Relaxed structures: V3Sn on amorphous ZrO2

The learned potential PET-MAD made the oxide and the electrode by melting and quenching. DFT then relaxed the atoms toward forces of 0.1 eV/Å.

A periodic stack of oxide and electrode (O84Sn18V53Zr42), relaxed in r2SCAN:
197
Lattice="10.5 0 0 0 10.5 0 0 0 26.2399" pbc="T T T"
O 6.646 5.698 0.009
Zr 3.409 2.875 0.127
Zr 1.08 6.308 0.291
Zr 6.755 1.562 0.944
O 7.881 8.111 0.879
Zr 9.344 9.698 0.875
Zr 10.007 2.764 0.956
O 0.287 8.084 1.06
O 3.563 0.849 1.233
O 5.217 3.197 1.247
O 0.48 4.593 1.16
O 0.226 0.794 1.406
O 5.057 8.655 1.377
O 7.977 3.308 1.46
O 4.837 6.015 1.813
O 7.585 10.406 1.813
Zr 6.74 4.951 1.887
O 2.562 3.005 2.113
O 2.531 9.169 2.121
O 2.097 6.416 2.168
Zr 1.968 0.63 2.51
Zr 6.976 8.598 2.617
Zr 3.803 7.597 2.709
O 5.946 1.446 2.99
O 7.574 6.506 2.967
O 10.368 2.993 3.07
Zr 0.762 8.027 3.078
O 9.219 8.728 3.066
Zr 1.335 4.521 3.188
Zr 4.375 2.874 3.284
O 10.497 6.12 3.554
O 6.011 4.255 3.694
O 0.761 10.062 3.811
O 5.351 8.059 3.935
O 3.066 1.311 4.109
O 3.26 4.507 4.121
O 8.691 1.188 4.154
O 2.449 7.746 4.364
Zr 8.848 6.632 4.63
O 7.423 9.457 4.663
Zr 6.7 1.126 4.828
Zr 9.592 10.022 4.943
Zr 9.665 2.84 5.061
O 8.701 4.718 5.102
O 0.981 3.903 5.186
O 5.035 2.457 5.272
O 10.275 8.051 5.38
Zr 6.519 4.432 5.617
O 7.036 6.608 5.761
O 7.574 2.659 5.906
Zr 5.903 8.35 5.906
O 5.339 10.444 5.873
Zr 3.599 0.957 6.069
O 10.277 1.161 6.182
Zr 2.942 4.441 6.153
Zr 2.129 8.132 6.291
O 1.965 10.174 6.318
O 4.846 4.891 6.526
O 4.077 8.109 6.536
O 2.125 6.14 6.905
O 2.897 2.606 7.026
V 0.827 0.562 7.742
Sn 7.761 9.516 8.134
V 2.126 2.308 8.781
Sn 10.424 4.158 8.816
V 1.999 6.018 8.788
Sn 9.839 7.017 8.947
Sn 3.361 10.191 9.041
V 9.568 1.564 9.438
V 10.128 9.766 9.486
Sn 7.072 6.966 9.849
Sn 6.621 1.301 9.957
Sn 3.73 4.377 10.018
V 1.494 8.321 10.252
V 1.264 0.787 10.504
V 3.441 7.079 10.706
V 5.385 9.046 10.715
V 8.105 9.614 10.87
V 3.98 1.672 10.964
V 1.166 5.868 10.978
V 8.918 5.136 11.159
Sn 0.536 3.191 11.651
V 9.669 7.588 11.683
V 3.254 10.013 11.722
V 9.031 1.182 11.79
V 5.541 5.821 11.778
V 0.274 9.815 12.239
Sn 6.892 3.221 12.404
V 7.125 7.752 12.517
V 6.123 10.425 12.457
V 2.062 1.219 12.903
V 4.598 8.013 12.852
V 1.782 8.074 12.928
V 0.217 5.613 13.162
Sn 3.012 5.742 13.282
V 8.104 5.656 13.307
Sn 4.117 2.976 13.477
V 8.421 9.675 13.456
V 9.201 3.469 13.838
V 5.646 5.978 14.192
V 9.944 7.856 14.207
Sn 10.324 1.006 14.354
V 1.226 3.642 14.412
Sn 3.958 10.287 14.402
V 7.448 1.163 14.463
V 6.31 8.794 14.643
V 1.378 9.317 15.171
V 7.899 7.033 15.295
V 7.13 4.19 15.52
V 1.532 6.616 15.528
V 3.72 7.717 15.547
V 9.702 5.372 15.561
V 2.32 1.87 15.734
V 3.851 4.562 15.775
V 4.979 2.048 15.936
V 8.568 10.088 15.991
V 9.688 2.911 16.091
V 5.794 6.489 16.52
V 5.881 10.179 16.557
V 10.183 7.886 16.652
V 3.208 10.483 16.999
Sn 7.459 1.878 17.113
Sn 1.294 4.329 17.11
Sn 0.508 0.137 17.473
V 8.097 5.546 17.51
V 5.726 4.056 17.725
V 3.594 5.788 17.723
V 1.688 8.039 17.744
Sn 7.607 8.304 17.728
V 3.511 2.859 17.974
V 5.063 1.131 18.234
Sn 4.444 8.41 18.205
O 4.218 4.601 19.028
O 6.636 3.731 19.339
O 8.422 5.605 19.548
O 0.963 7.738 19.676
O 3.164 2.403 19.977
O 5.359 1.077 20.142
Zr 6.518 6.771 20.086
Zr 10.402 5.958 20.154
O 8.095 1.742 20.433
O 10.276 3.812 20.426
O 1.837 5.324 20.363
Zr 5.001 3.333 20.551
Zr 3.026 7.061 20.573
Zr 0.587 9.661 20.619
Zr 8.237 3.659 20.723
O 6.837 8.579 20.827
Zr 3.497 0.437 20.99
O 1.344 0.953 20.974
Zr 7.112 0.166 21.102
Zr 1.689 3.335 21.093
O 2.696 9.112 21.065
O 9.159 9.817 21.152
O 4.903 7.067 21.386
O 6.533 4.979 21.477
O 3.576 4.206 21.832
O 9.956 6.112 22.02
O 5.91 2.622 22.301
O 5.335 10.28 22.328
O 2.698 6.797 22.595
O 3.221 1.429 22.691
O 0.58 8.914 22.688
O 8.582 3.548 22.78
Zr 5.529 8.239 22.996
O 7.675 0.542 23.099
O 1.284 3.662 23.088
Zr 9.203 9.562 23.245
O 7.592 8.263 23.355
Zr 6.287 4.4 23.495
Zr 2.947 4.933 23.647
O 10.22 0.874 23.744
Zr 5.218 1.404 23.872
Zr 9.829 5.119 23.857
O 7.81 5.656 23.935
O 4.891 5.886 23.922
O 3.863 9.045 23.916
Zr 2.048 8.182 23.962
Zr 1.684 1.248 24.194
Zr 8.62 2.082 24.238
O 4.334 3.381 24.377
O 1.275 6.128 24.436
O 6.731 2.68 24.799
O 3.595 1.158 25.104
O 5.781 7.95 25.098
O 1.781 9.945 25.103
O 9.665 3.53 25.201
O 9.251 9.045 25.201
Zr 7.841 7.318 25.272
O 9.644 6.301 25.549
O 5.771 0.397 25.761
O 1.479 2.428 25.792
O 3.095 4.98 25.901
O 2.953 7.664 25.934
Zr 4.713 6.453 26.033
O 8.661 1.242 26.196
Zr 3.896 9.771 26.182

A periodic stack of oxide and electrode (O84Sn18V53Zr42), relaxed in r2SCAN:
197
Lattice="10.5 0 0 0 10.5 0 0 0 26.3243" pbc="T T T"
O 3.424 8.824 0.097
Zr 2.243 3.44 0.221
Zr 7.363 1.04 0.329
O 6.253 9.706 0.298
Zr 6.809 5.842 0.472
O 3.031 1.57 0.608
Zr 9.369 3.451 0.577
O 0.645 4.769 0.921
O 2.865 6.519 1.23
Zr 1.924 8.534 1.448
O 0.167 2.258 1.513
O 0.024 7.277 1.526
Zr 9.004 8.825 1.495
O 5.479 1.124 1.633
O 7.686 2.746 1.557
O 8.575 5.129 1.655
O 3.323 3.7 2.093
O 5.81 5.208 2.146
O 0.31 9.757 2.12
O 8.307 0.203 2.23
O 3.2 10.011 2.366
Zr 3.786 1.748 2.539
O 7.765 7.729 2.585
Zr 3.698 5.615 2.9
Zr 10.496 5.692 2.864
Zr 10.346 1.024 3.022
Zr 7.342 4.205 3.17
O 2.325 7.749 3.438
O 1.76 1.554 3.576
O 5.863 2.775 3.642
Zr 6.932 0.827 3.709
O 5.805 9.605 3.684
O 1.733 5.123 3.801
O 4.816 7.155 3.911
O 8.714 2.085 3.964
Zr 3.86 9.136 4.01
O 9.258 4.622 4.055
O 10.22 7.127 4.319
Zr 6.94 8.022 4.362
O 4.087 0.967 4.555
O 4.116 4.463 4.722
O 6.982 5.735 4.67
O 8.017 9.819 4.756
O 10.467 0.399 5.192
Zr 1.424 7.523 5.44
Zr 2 1.049 5.532
O 2.477 9.469 5.464
Zr 5.078 2.657 5.574
O 6.794 1.61 5.69
O 0.61 2.875 5.819
Zr 2.053 4.397 5.761
Zr 9.009 5.81 5.822
Zr 5.103 6.016 5.921
Zr 9.126 2.322 5.959
O 3.007 6.395 6.049
O 8.283 7.713 6.115
O 5.797 7.868 6.171
O 3.112 2.634 6.292
O 0.528 5.674 6.275
Zr 9.233 9.602 6.386
O 8.393 4.021 6.672
O 5.629 4.156 6.923
O 0.365 8.474 6.915
O 8.93 0.91 7.388
V 7.043 7.31 7.663
V 7.179 4.953 7.99
Sn 1.931 0.595 8.683
V 4.874 4.494 8.694
Sn 5.351 9.445 8.652
V 0.225 8.965 8.829
Sn 9.393 6.34 9.094
V 9.62 0.59 9.153
Sn 2.285 4.952 9.292
V 8.091 8.679 9.454
V 5.112 6.798 9.586
V 5.886 2.976 9.903
Sn 8.727 3.281 10.019
V 3.417 2.566 10.066
V 7.092 5.55 10.395
V 3.214 8.656 10.395
V 0.914 2.458 10.591
V 3.801 0.255 10.761
Sn 6.825 0.617 10.758
V 0.517 7.714 10.869
V 0.242 4.968 11.115
V 6.33 8.293 11.136
V 9.027 9.589 11.147
V 0.943 10.246 11.144
V 4.807 4.814 11.26
V 2.707 6.636 11.37
V 9.608 1.545 12.035
V 8.87 6.994 11.955
V 2.48 4.229 12.162
V 4.714 2.197 12.254
V 6.928 3.166 12.36
V 2.153 1.555 12.471
V 4.763 7.302 12.575
V 8.924 4.519 12.832
V 6.799 5.879 12.834
V 2.272 8.853 12.854
V 5.043 10.089 12.871
V 0.644 6.402 13.073
V 10.011 8.899 13.185
V 0.481 3.36 13.319
V 7.57 0.521 13.402
V 4.933 4.457 13.718
Sn 7.15 8.365 13.766
V 0.341 0.412 14.039
V 3.088 6.216 13.967
V 3.241 0.589 14.294
V 8.716 2.221 14.503
V 3.188 3.163 14.503
V 5.726 2.09 14.56
V 8.918 6.442 14.683
V 7.236 4.286 14.844
V 1.031 8.117 14.888
Sn 4.041 8.613 14.978
V 1.195 5.115 15.061
V 1.308 2.102 15.207
V 5.763 6.451 15.346
V 6.184 10.346 15.501
V 9.741 4.124 15.692
Sn 8.964 9.741 15.755
V 4.837 4.436 16.24
Sn 1.685 10.208 16.75
Sn 4.11 1.585 16.798
Sn 2.909 6.624 16.839
Sn 7.089 2.421 16.962
Sn 10.356 6.831 17.145
Sn 7.724 5.559 17.203
Sn 9.937 1.615 17.347
Sn 1.95 3.718 17.422
V 7.076 8.498 17.432
V 4.94 9.055 17.564
Sn 5.346 6.403 18.418
O 7.997 8.892 19.046
O 4.447 9.736 19.279
O 1.034 5.342 19.521
O 1.556 8.416 19.937
Zr 9.939 8.565 19.898
O 5.702 3.074 20.056
O 8.759 3.552 20.09
Zr 2.539 6.503 20.062
Zr 6.3 9.368 20.174
O 9.958 0.004 20.303
O 9.21 6.634 20.553
Zr 10.087 4.794 20.746
Zr 2.996 9.698 20.827
Zr 4.071 3.003 21.081
O 3.216 4.835 21.12
O 7.18 0.4 21.206
O 2.9 1.318 21.222
O 3.743 7.744 21.21
Zr 7.202 3.366 21.37
O 6.628 7.817 21.405
O 4.852 9.842 21.889
O 9.57 8.671 21.988
Zr 9.12 0.246 22.084
O 1.381 6.553 22.069
O 0.688 3.764 22.285
O 6.187 4.755 22.415
O 5.534 2.361 22.548
O 8.826 4.841 22.501
Zr 8.377 6.895 22.468
O 1.747 9.804 22.517
O 8.213 2.179 22.732
Zr 5.016 7.758 22.858
O 3.344 3.204 23.118
Zr 2.206 4.926 23.07
Zr 6.052 0.482 23.163
O 0.018 1.231 23.201
Zr 2.072 1.422 23.245
Zr 1.168 8.09 23.504
O 7.794 10 23.622
O 4.221 5.842 23.662
Zr 9.7 3.148 23.771
O 6.868 7.158 23.797
O 3.135 7.994 23.927
Zr 5.255 4.022 24.047
O 9.756 7.203 24.005
O 5.391 9.293 24.277
O 3.402 0.663 24.396
O 1.591 5.941 24.729
O 1.242 2.927 24.794
O 5.949 1.363 25.129
Zr 7.222 8.699 25.148
O 9.515 4.65 25.2
O 8.79 2.138 25.496
O 6.599 4.423 25.471
O 3.688 4.427 25.64
Zr 3.51 6.79 25.569
O 1.02 8.2 25.717
Zr 10.355 6.438 25.858
O 5.465 7.047 26.044
Zr 4.391 0.075 26.109
O 8.672 9.891 26.143
O 8.327 7.272 26.315

A periodic stack of oxide and electrode (O84Sn18V53Zr42), relaxed in r2SCAN:
197
Lattice="10.5 0 0 0 10.5 0 0 0 25.6066" pbc="T T T"
O 2.715 2.532 0.11
Zr 3.741 4.437 0.143
Zr 7.339 9.886 0.058
Zr 7.228 2.57 0.33
O 5.474 5.743 0.277
O 9.159 3.665 0.364
O 1.43 8.473 0.556
O 0.662 1.169 0.848
O 9.457 9.342 0.86
O 8.39 1.026 0.953
O 2.606 5.915 1
O 5.865 0.641 1.118
O 3.281 0.215 1.432
O 7.874 6.211 1.401
O 1.004 3.69 1.752
O 10.44 6.21 1.798
Zr 5.791 7.069 1.784
O 4.402 8.504 1.891
O 7.071 8.745 1.855
O 6.926 3.477 2.075
Zr 2.34 2.046 2.189
Zr 9.083 7.776 2.23
O 3.734 3.901 2.315
Zr 2.255 9.052 2.29
Zr 9.777 0.526 2.426
Zr 9.23 4.41 2.38
Zr 1.958 5.21 2.947
Zr 5.152 10.251 2.923
O 1.421 0.447 3.102
O 0.167 8.912 3.085
O 9.595 2.433 3.199
O 2.27 7.233 3.3
O 4.031 1.52 3.375
Zr 5.47 3.035 3.42
O 5.659 6.425 3.611
O 6.407 1.293 3.903
O 8.141 4.965 3.9
O 0.163 4.78 4.029
O 8.722 10.36 3.975
O 3.451 9.539 4.069
O 8.623 7.565 4.219
O 1.951 2.744 4.252
O 6.095 9.269 4.581
O 2.679 5.313 4.943
Zr 2.412 0.586 5.049
Zr 0.014 2.803 5.082
Zr 10.166 9.184 5.168
O 5.334 3.797 5.263
Zr 9.344 5.853 5.307
Zr 6.241 7.356 5.273
Zr 2.491 7.481 5.269
O 0.274 0.839 5.421
Zr 7.312 0.192 5.472
O 0.402 7.185 5.549
O 1.687 9.296 5.866
O 4.349 7.244 6.002
O 9.122 3.912 6.146
O 3.504 1.69 6.222
Zr 3.184 3.676 6.194
O 7.489 6.034 6.308
O 8.605 9.397 6.334
Zr 7.013 3.884 6.494
O 7.279 1.843 6.647
O 1.226 3.367 6.69
O 3.871 4.884 7.774
V 4.688 6.667 7.839
V 6.807 6.379 8.172
Sn 6.091 9.399 8.278
V 6.726 1.743 8.542
V 0.772 3.502 8.505
Sn 8.788 8.174 8.672
Sn 0.305 6.14 8.819
V 5.475 4.204 8.886
Sn 0.355 0.457 9.004
Sn 3.321 8.637 9.062
Sn 4.021 1.906 9.433
V 2.643 4.406 9.355
Sn 8.098 4.274 9.662
V 8.191 0.129 9.888
Sn 5.362 6.509 10.542
V 9.415 2.172 10.607
V 6.524 2.281 10.812
V 1.635 2.387 10.833
V 10.498 8.222 10.753
V 2.411 10.389 10.816
V 5.43 0.018 10.912
V 7.192 8.741 10.925
V 0.105 4.324 11.035
V 8.487 6.518 11.203
Sn 2.142 6.388 11.267
V 4.19 3.889 11.456
V 0.036 10.459 11.694
V 3.928 8.637 11.954
V 3.699 1.79 12.417
V 6.449 4.843 12.538
Sn 8.12 0.695 12.59
V 8.539 3.646 12.643
V 0.198 2.245 12.839
V 10.453 6.291 12.816
V 6.301 7.603 12.87
V 8.913 8.476 12.869
V 4.105 5.986 13.012
V 1.284 8.539 12.955
V 6.01 2.336 13.07
V 2.133 4.205 13.051
V 2.3 0.258 13.185
V 5.752 10.087 13.421
V 8.231 6.069 13.859
V 4.108 8.556 14.274
V 10.224 10.445 14.3
V 4.583 3.539 14.481
V 2.2 6.783 14.475
V 1.851 2.493 14.725
V 5.506 5.811 14.724
V 4.134 1.011 14.824
V 0.206 4.971 14.773
V 7.151 1.528 15.041
V 10.169 7.741 14.983
V 7.299 4.033 15.115
V 8.156 9.553 15.108
Sn 9.634 2.524 15.351
V 6.966 7.649 15.38
V 2.835 4.888 15.643
Sn 1.846 9.432 15.645
Sn 5.692 9.894 16.268
Sn 4.249 7.124 16.609
Sn 8.761 5.979 16.704
V 1.134 6.651 16.779
Sn 3.288 2.579 16.957
V 5.851 2.136 17.074
V 5.396 4.441 17.151
Sn 8.413 0.685 17.427
Sn 0.753 3.964 17.438
V 9.166 8.57 17.431
V 7.871 3.433 17.567
V 7.067 8.09 18.01
O 1.839 7.113 18.49
O 5.58 1.379 18.883
O 2.526 10.18 18.9
O 4.979 4.807 18.991
Zr 4.516 10.104 19.005
O 10.19 8.909 19.141
Zr 3.483 6.167 19.336
O 7.708 3.942 19.373
O 4.217 8.013 19.714
O 6.348 9.234 19.669
Zr 5.882 3.12 19.893
O 7.066 6.849 19.932
Zr 0.38 7.024 19.864
Zr 1.003 10.242 20.094
O 1.42 1.857 20.156
Zr 8.318 9.137 20.229
O 9.871 5.29 20.253
Zr 0.502 3.615 20.625
O 1.874 5.39 20.572
O 4.333 0.396 20.941
Zr 7.998 5.411 20.973
O 1.524 8.322 21.011
O 9.425 0.186 21.107
Zr 5.582 7.681 21.159
O 4.262 3.236 21.272
O 9.312 7.623 21.308
O 4.275 6.116 21.373
O 6.732 1.634 21.649
Zr 2.926 1.762 21.659
O 9.406 3.103 21.747
O 6.557 4.225 21.657
O 1.736 0.102 21.985
O 7.138 9.059 22.092
O 1.75 3.401 22.264
Zr 5.676 0.007 22.536
Zr 2.864 5.158 22.496
O 4.398 8.78 22.461
Zr 8.778 1.4 22.595
O 7.552 6.361 22.835
Zr 2.384 8.83 22.844
Zr 5.751 3.118 23.137
O 4.294 1.498 23.294
Zr 8.857 8.032 23.289
O 2.381 6.829 23.574
O 4.259 4.463 23.738
O 0.417 8.461 23.76
O 7.129 1.428 24.044
O 10.385 1.61 23.998
O 8.876 10.017 23.988
O 7.168 4.014 24.334
O 2.406 10.225 24.423
O 5.512 9.962 24.528
O 1.563 4.654 24.641
O 9.584 6.414 24.592
O 7.404 7.958 24.863
Zr 7.567 5.865 24.957
Zr 0.331 10.189 24.963
Zr 4.18 0.826 25.332
Zr 0.548 3.031 25.348
Zr 1.044 6.668 25.259
O 5.195 2.756 25.438

A periodic stack of oxide and electrode (O84Sn18V53Zr42), relaxed in r2SCAN:
197
Lattice="10.5 0 0 0 10.5 0 0 0 25.2898" pbc="T T T"
Zr 3.839 9.538 0.037
O 8.879 3.026 0.135
Zr 8.018 5.278 0.078
Zr 7.477 8.659 0.147
Zr 7 1.742 0.21
O 8.354 10.485 0.183
Zr 4.423 6.001 0.397
O 2.444 6.067 0.592
O 0.134 1.243 1.044
O 0.799 3.741 1.183
O 8.495 7.217 1.235
O 2.822 0.121 1.314
O 4.07 7.968 1.306
O 0.269 9.05 1.401
O 5.47 1.425 1.564
O 3.652 4.109 1.673
O 0.396 6.427 1.787
O 8.301 4.578 2.042
O 6.38 9.053 1.958
O 5.638 6.098 2.129
O 7.888 1.737 2.187
Zr 9.594 2.866 2.175
Zr 1.844 5.076 2.381
Zr 1.195 0.128 2.49
Zr 4.206 2.439 2.687
Zr 9.79 7.77 2.879
Zr 7.034 0.134 3.141
Zr 4.962 7.883 3.139
Zr 6.99 5.216 3.383
O 8.762 9.55 3.417
O 2.514 1.522 3.493
O 10.393 1.439 3.621
O 0.141 4.063 3.633
O 3.113 6.564 3.556
O 5.536 3.721 3.73
O 8.333 6.662 4.129
O 0.742 9.234 4.081
O 5.359 1.154 4.2
O 2.713 3.982 4.287
O 0.419 6.64 4.396
O 3.613 9.014 4.431
O 6.213 9.104 4.471
O 5.71 6.467 4.694
Zr 1.198 2.617 4.763
O 7.935 4.037 4.85
O 7.93 1.05 4.92
Zr 2.079 7.708 4.999
Zr 4.139 5.139 5.195
Zr 9.617 10.454 5.201
Zr 6.459 2.631 5.378
Zr 9.626 5.276 5.37
Zr 4.894 10.144 5.719
Zr 7.16 7.591 5.926
O 0.838 0.942 5.957
O 10.495 3.596 6.168
O 3.169 6.508 6.218
O 8.688 8.885 6.195
O 5.21 3.938 6.293
O 5.765 1.215 6.713
O 8.259 6.043 6.789
O 5.65 8.636 6.84
Sn 0.515 6.572 7.809
V 0.778 0.919 7.854
V 10.465 3.069 7.976
Sn 8.62 1.097 8.147
V 8.807 8.965 8.164
Sn 3.418 10.297 8.439
V 5.815 1.461 8.605
V 7.985 6.617 8.647
V 0.948 9.074 8.631
V 6.16 8.568 8.681
Sn 3.399 7.329 8.753
Sn 2.528 2.948 9.047
Sn 5.694 4.1 9.329
V 8.242 3.232 9.63
V 6.999 0.192 10.083
V 9.841 7.446 10.146
Sn 10.449 4.786 10.188
V 5.555 6.628 10.247
V 10.401 1.9 10.264
V 10.078 9.89 10.299
V 2.886 5.348 10.603
V 7.615 8.382 10.748
V 2.021 0.516 10.777
V 4.789 9.135 10.842
V 7.702 5.427 10.876
Sn 4.599 1.513 11.048
Sn 1.709 8.235 11.198
V 7.086 2.654 11.534
V 1.768 3.268 11.808
V 4.791 4.706 11.955
V 9.508 3.38 12.255
Sn 8.613 0.273 12.393
V 3.645 6.844 12.444
V 6.012 7.391 12.494
V 0.707 1.04 12.731
Sn 8.865 7.042 12.786
V 3.347 9.74 12.802
V 0.916 5.664 12.904
V 5.967 10.467 12.883
V 7.191 4.711 13.192
V 3.154 1.736 13.303
V 0.209 9.145 13.411
V 2.696 4.519 13.857
V 8.383 2.448 14.006
Sn 5.611 2.661 13.969
V 0.846 2.847 14.382
V 7.351 9.123 14.366
V 9.354 4.81 14.481
Sn 5.056 5.769 14.562
V 4.829 8.525 14.551
Sn 2.186 7.669 14.764
V 2.119 0.211 14.875
V 4.772 0.338 15.097
V 9.908 0.3 15.126
V 7.492 6.673 15.135
V 10.071 7.295 15.152
V 7.327 0.731 15.56
V 3.151 2.532 15.728
V 0.881 5.036 15.671
V 7.127 4.227 15.865
Sn 9.376 2.89 16.523
V 5.777 7.357 16.703
Sn 3.423 5.001 16.809
Sn 8.549 8.756 16.753
V 0.946 9.596 16.823
V 1.254 1.69 16.942
V 8.73 5.614 16.967
V 3.551 8.649 17.052
Sn 5.633 2.134 17.212
V 5.941 9.691 17.158
V 3.424 0.493 17.256
O 5.8 6.823 18.486
O 1.171 2.405 18.724
O 0.741 9.265 18.703
O 8.191 5.655 18.856
O 0.703 6.133 18.899
O 3.359 7.901 18.888
O 3.326 0.851 19.135
Zr 7.386 3.723 19.234
O 6.352 9.401 19.174
Zr 8.167 10.439 19.23
Zr 0.703 4.261 19.549
O 5.389 4.138 19.596
Zr 4.322 6.011 19.599
Zr 1.285 0.571 19.725
O 7.618 1.794 19.745
Zr 7.408 7.26 19.728
Zr 1.365 7.759 19.84
Zr 4.407 9.739 19.895
Zr 3.98 2.623 20.046
O 8.853 8.677 20.036
O 2.792 4.437 20.066
O 9.876 0.708 20.349
O 9.36 3.753 20.265
O 2.49 9.532 20.806
O 5.873 6.406 20.984
O 4.917 0.995 21.134
O 2.206 1.897 21.195
O 3.048 6.802 21.189
O 0.663 4.999 21.522
O 7.57 10.373 21.45
O 7.33 3.6 21.564
O 8.459 6.773 21.561
Zr 8.621 1.738 21.733
O 0.569 8.24 21.689
O 5.012 8.806 21.749
O 4.135 3.469 21.992
Zr 9.059 4.892 22.114
Zr 9.086 8.847 22.152
Zr 2.539 5.024 22.307
Zr 2.624 8.421 22.631
Zr 5.841 0.015 22.773
O 9.733 3.035 22.881
Zr 5.833 7.074 22.939
O 9.642 0.131 22.988
Zr 2.99 1.805 23.05
Zr 5.902 3.626 23.157
O 7.174 8.635 23.283
O 3.56 10.284 23.342
O 7.211 1.678 23.351
O 7.377 5.241 23.377
O 1.816 6.561 23.434
O 4.639 5.322 23.628
O 2.092 3.631 23.73
O 4.866 1.951 23.919
O 4.172 7.77 24.005
O 1.277 1.229 24.07
O 9.592 8.311 24.262
O 9.858 5.431 24.379
O 1.699 8.905 24.494
Zr 0.348 2.969 24.623
O 5.783 10.098 24.849
Zr 10.437 10.223 24.833
O 6.407 6.813 25.031
Zr 0.674 7.022 25.07
O 6.414 3.781 25.241

A periodic stack of oxide and electrode (O84Sn18V53Zr42), relaxed in r2SCAN:
197
Lattice="10.5 0 0 0 10.5 0 0 0 26.2883" pbc="T T T"
Zr 1.686 8.107 0.065
O 10.294 8.805 0.125
Zr 9.43 0.159 0.2
Zr 1.732 2.669 0.248
Zr 9.317 6.455 0.375
Zr 7.33 3.194 0.538
O 3.039 4.25 0.524
O 0.762 6.447 0.942
O 3.401 6.76 0.917
O 5.562 9.967 1.029
O 3.128 1.454 1.201
O 0.466 1.154 1.285
O 8.293 4.927 1.254
O 5.943 7.359 1.252
O 2.727 9.281 1.327
O 5.662 4.587 1.602
O 5.813 1.98 1.667
O 0.89 3.711 1.855
O 8.43 9.934 1.915
Zr 2.181 5.375 1.999
O 8.268 2.079 2.124
O 8.646 7.293 2.092
Zr 4.25 8.183 2.289
Zr 6.769 0.34 2.598
Zr 2.027 0.441 2.597
Zr 7.014 6.044 2.64
Zr 9.93 2.647 3.131
Zr 5.183 3.28 3.24
O 0.566 9.355 3.237
O 2.655 7.025 3.341
O 3.371 4.411 3.374
O 5.229 6.836 3.632
Zr 9.213 8.523 3.565
O 5.511 9.398 3.553
O 3.662 1.849 3.704
O 9.864 4.485 3.859
O 3.085 9.768 3.887
O 1.115 1.724 4.001
O 6.747 4.428 4.022
O 6.11 1.461 4.312
O 7.695 7.146 4.336
O 7.89 9.709 4.553
Zr 1.704 8.399 4.833
O 9.142 1.696 4.868
O 10.473 7.24 4.856
Zr 3.863 6.019 5.028
Zr 4.325 0.42 5.07
Zr 2.59 3.142 5.132
Zr 6.188 8.179 5.133
O 4.594 3.964 5.402
O 2.05 5.287 5.529
Zr 10.382 5.192 5.573
O 3.552 7.917 5.67
O 1.087 9.902 5.916
Zr 7.532 0.84 5.993
O 0.715 3.232 6.057
Zr 0.269 1.163 6.163
O 3.083 1.516 6.186
Zr 6.657 4.559 6.188
O 5.7 6.415 6.172
O 5.834 10.001 6.17
O 8.578 5.105 6.372
O 6.92 2.601 6.768
O 9.143 0.329 7.117
V 6.977 2.395 8.735
Sn 4.636 3.942 8.704
V 8.656 0.595 8.967
Sn 1.355 0.806 9.054
Sn 8.411 4.757 9.103
Sn 1.594 3.804 9.335
Sn 5.955 10.395 9.426
V 4.902 6.508 9.578
Sn 2.29 7.546 9.594
Sn 9.617 8.312 9.712
V 9.713 2.43 10.124
V 0.171 5.887 10.527
V 3.494 5.249 10.807
V 4.568 2.288 10.962
V 7.52 1.797 11.119
V 5.891 4.329 11.209
Sn 6.949 7.047 11.201
V 2.946 10.406 11.175
V 10.316 0.258 11.268
V 4.311 8.11 11.341
V 1.821 1.929 11.645
V 8.15 9.658 11.726
V 1.12 8.717 11.847
Sn 8.634 4.233 12.013
V 1.032 4.079 12.122
Sn 5.533 0.031 12.265
V 9.426 7.245 12.406
V 2.157 6.478 12.456
V 9.947 1.912 12.886
V 3.608 3.752 12.862
V 4.782 6.22 13
V 6 3.287 13.365
V 3.652 8.807 13.416
V 3.601 1.329 13.512
V 6.813 8.451 13.591
V 1.278 0.069 13.668
V 7.197 5.801 13.742
V 9.48 9.453 13.804
V 10.248 5.275 13.884
Sn 7.692 0.988 13.961
V 0.934 7.781 14.017
V 1.358 2.753 14.342
V 2.183 4.992 14.559
V 8.328 3.699 14.783
V 8.774 6.948 15.206
V 5.278 10.413 15.157
V 3.321 6.854 15.298
V 3.778 2.917 15.45
V 5.195 4.836 15.371
V 5.733 7.374 15.411
V 10.148 1.006 15.561
V 2.802 9.01 15.61
V 2.633 0.716 15.759
V 6.184 2.142 15.833
V 0.183 9.213 16.027
V 0.835 6.887 16.17
Sn 7.802 9.274 16.192
V 10.051 4.688 16.29
V 7.428 5.255 16.638
Sn 1.218 2.569 17.242
Sn 2.652 5.029 17.279
Sn 8.495 2.736 17.387
Sn 4.702 9.096 17.59
V 5.058 6.295 17.809
V 9.428 6.876 17.788
V 6.849 0.708 17.921
V 2.038 8.046 17.942
Sn 5.435 3.498 17.957
V 1.832 10.421 17.981
V 6.996 7.26 18.121
Sn 9.616 10.354 18.388
O 9.845 6.61 19.585
O 2.505 0.528 19.685
O 6.531 1.026 19.785
O 2.102 7.436 19.761
O 4.505 5.746 19.896
O 6.819 7.086 20.058
O 1.524 4.367 20.196
Zr 1.567 2.247 20.337
O 8.147 4.2 20.285
O 10.092 2.656 20.395
Zr 6.313 5.066 20.528
Zr 8.086 2.139 20.566
Zr 2.86 9.163 20.574
O 4.862 9.675 20.565
Zr 10.038 4.84 20.747
Zr 2.781 5.863 20.897
Zr 9.921 8.006 21.193
O 8.242 9.164 21.24
O 3.392 2.482 21.287
O 0.913 9.429 21.297
Zr 5.059 1.125 21.381
Zr 6.322 8.541 21.408
O 6.312 2.9 21.542
O 0.884 6.513 21.907
O 3.793 7.578 21.962
O 8.833 6.378 22.062
O 6.387 10.471 22.44
O 8.733 1.373 22.451
O 1.191 1.741 22.543
O 3.098 10.065 22.545
O 10.398 4.154 22.594
O 6.189 5.371 22.581
O 2.649 4.775 22.668
O 9.908 8.874 23.191
Zr 1.07 10.264 23.187
O 4.75 1.891 23.308
Zr 2.922 2.825 23.333
Zr 8.23 10.033 23.308
O 6.899 8.119 23.355
O 8.091 3.801 23.639
Zr 6.063 3.471 23.659
Zr 1.017 5.536 23.704
Zr 7.808 6.104 23.755
Zr 3.646 8.371 23.83
Zr 9.727 2.651 23.852
O 10.17 0.605 24.534
O 4.268 4.151 24.492
O 1.118 3.534 24.731
O 2.256 6.891 24.671
O 2.023 9.336 24.742
O 9.753 5.777 24.76
O 4.802 9.769 24.895
O 4.955 7.179 24.98
O 2.873 1.634 25.064
O 7.753 10.059 25.343
O 6.149 2.196 25.438
O 6.601 4.823 25.364
O 7.856 7.266 25.543
Zr 6.303 8.566 25.813
O 8.961 2.389 25.857
Zr 4.625 0.984 26.013
Zr 4.7 5.398 26.031
